Relaxed structures: TlOCl

In TlOCl, every Cl atom was replaced by Br or I. Each began in the structure of TlOCl, and the atoms and the lattice relaxed within its symmetry.

TlOCl (Pmmn), relaxed in r2SCAN+D3(BJ) (VASP):
{"group": "Pmmn", "origin": 2, "cell": {"a": 3.691, "b": 4.212, "c": 8.113}, "sites": [["Cl", "2b", 0.25, 0.75, 0.3582], ["O", "2b", 0.25, 0.75, 0.9541], ["Tl", "2a", 0.25, 0.25, 0.8682]]}

TlOCl (Pmmn), relaxed in rev-vdW-DF2 (VASP):
{"group": "Pmmn", "origin": 2, "cell": {"a": 3.716, "b": 4.257, "c": 8.12}, "sites": [["Cl", "2b", 0.25, 0.75, 0.3618], ["O", "2b", 0.25, 0.75, 0.9548], ["Tl", "2a", 0.25, 0.25, 0.867]]}

TlOCl (Pmmn), relaxed in HSE06+D3(BJ) (VASP):
{"group": "Pmmn", "origin": 2, "cell": {"a": 3.675, "b": 4.142, "c": 7.971}, "sites": [["Cl", "2b", 0.25, 0.75, 0.3609], ["O", "2b", 0.25, 0.75, 0.9537], ["Tl", "2a", 0.25, 0.25, 0.8658]]}

TlOCl (Pmmn), relaxed in LDA (SIESTA):
{"group": "Pmmn", "origin": 2, "cell": {"a": 3.669, "b": 4.228, "c": 7.756}, "sites": [["Cl", "2b", 0.25, 0.75, 0.3761], ["O", "2b", 0.25, 0.75, 0.9563], ["Tl", "2a", 0.25, 0.25, 0.8622]]}

TlOBr (Pmmn), relaxed in r2SCAN+D3(BJ) (VASP):
{"group": "Pmmn", "origin": 2, "cell": {"a": 3.787, "b": 4.179, "c": 8.745}, "sites": [["Br", "2b", 0.25, 0.75, 0.3497], ["O", "2b", 0.25, 0.75, 0.9624], ["Tl", "2a", 0.25, 0.25, 0.8774]]}

TlOBr (Pmmn), relaxed in rev-vdW-DF2 (VASP):
{"group": "Pmmn", "origin": 2, "cell": {"a": 3.817, "b": 4.215, "c": 8.749}, "sites": [["Br", "2b", 0.25, 0.75, 0.3538], ["O", "2b", 0.25, 0.75, 0.9633], ["Tl", "2a", 0.25, 0.25, 0.8759]]}

TlOBr (Pmmn), relaxed in HSE06+D3(BJ) (VASP):
{"group": "Pmmn", "origin": 2, "cell": {"a": 3.763, "b": 4.107, "c": 8.573}, "sites": [["Br", "2b", 0.25, 0.75, 0.3533], ["O", "2b", 0.25, 0.75, 0.9618], ["Tl", "2a", 0.25, 0.25, 0.8748]]}

TlOI (Pmmn), relaxed in r2SCAN+D3(BJ) (VASP):
{"group": "Pmmn", "origin": 2, "cell": {"a": 3.97, "b": 4.149, "c": 9.48}, "sites": [["I", "2b", 0.25, 0.75, 0.3417], ["O", "2b", 0.25, 0.75, 0.972], ["Tl", "2a", 0.25, 0.25, 0.8878]]}

TlOI (Pmmn), relaxed in rev-vdW-DF2 (VASP):
{"group": "Pmmn", "origin": 2, "cell": {"a": 4.005, "b": 4.174, "c": 9.435}, "sites": [["I", "2b", 0.25, 0.75, 0.3476], ["O", "2b", 0.25, 0.75, 0.973], ["Tl", "2a", 0.25, 0.25, 0.8856]]}

TlOI (Pmmn), relaxed in HSE06+D3(BJ) (VASP):
{"group": "Pmmn", "origin": 2, "cell": {"a": 3.933, "b": 4.072, "c": 9.228}, "sites": [["I", "2b", 0.25, 0.75, 0.3472], ["O", "2b", 0.25, 0.75, 0.9711], ["Tl", "2a", 0.25, 0.25, 0.8846]]}

TlOI (Pmmn), relaxed in LDA (SIESTA):
{"group": "Pmmn", "origin": 2, "cell": {"a": 3.951, "b": 4.124, "c": 9.153}, "sites": [["I", "2b", 0.25, 0.75, 0.3554], ["O", "2b", 0.25, 0.75, 0.9758], ["Tl", "2a", 0.25, 0.25, 0.8832]]}

TlOBr (Pmmn), held on the lattice of TlOCl, relaxed in r2SCAN+D3(BJ) (VASP):
{"group": "Pmmn", "origin": 2, "cell": {"a": 3.691, "b": 4.212, "c": 8.112}, "sites": [["Br", "2b", 0.25, 0.75, 0.3715], ["O", "2b", 0.25, 0.75, 0.9561], ["Tl", "2a", 0.25, 0.25, 0.8711]]}

TlOBr (Pmmn), held on the lattice of TlOCl, relaxed in rev-vdW-DF2 (VASP):
{"group": "Pmmn", "origin": 2, "cell": {"a": 3.716, "b": 4.256, "c": 8.121}, "sites": [["Br", "2b", 0.25, 0.75, 0.3753], ["O", "2b", 0.25, 0.75, 0.9566], ["Tl", "2a", 0.25, 0.25, 0.87]]}

TlOBr (Pmmn), held on the lattice of TlOCl, relaxed in HSE06+D3(BJ) (VASP):
{"group": "Pmmn", "origin": 2, "cell": {"a": 3.675, "b": 4.141, "c": 7.972}, "sites": [["Br", "2b", 0.25, 0.75, 0.3738], ["O", "2b", 0.25, 0.75, 0.9563], ["Tl", "2a", 0.25, 0.25, 0.8689]]}
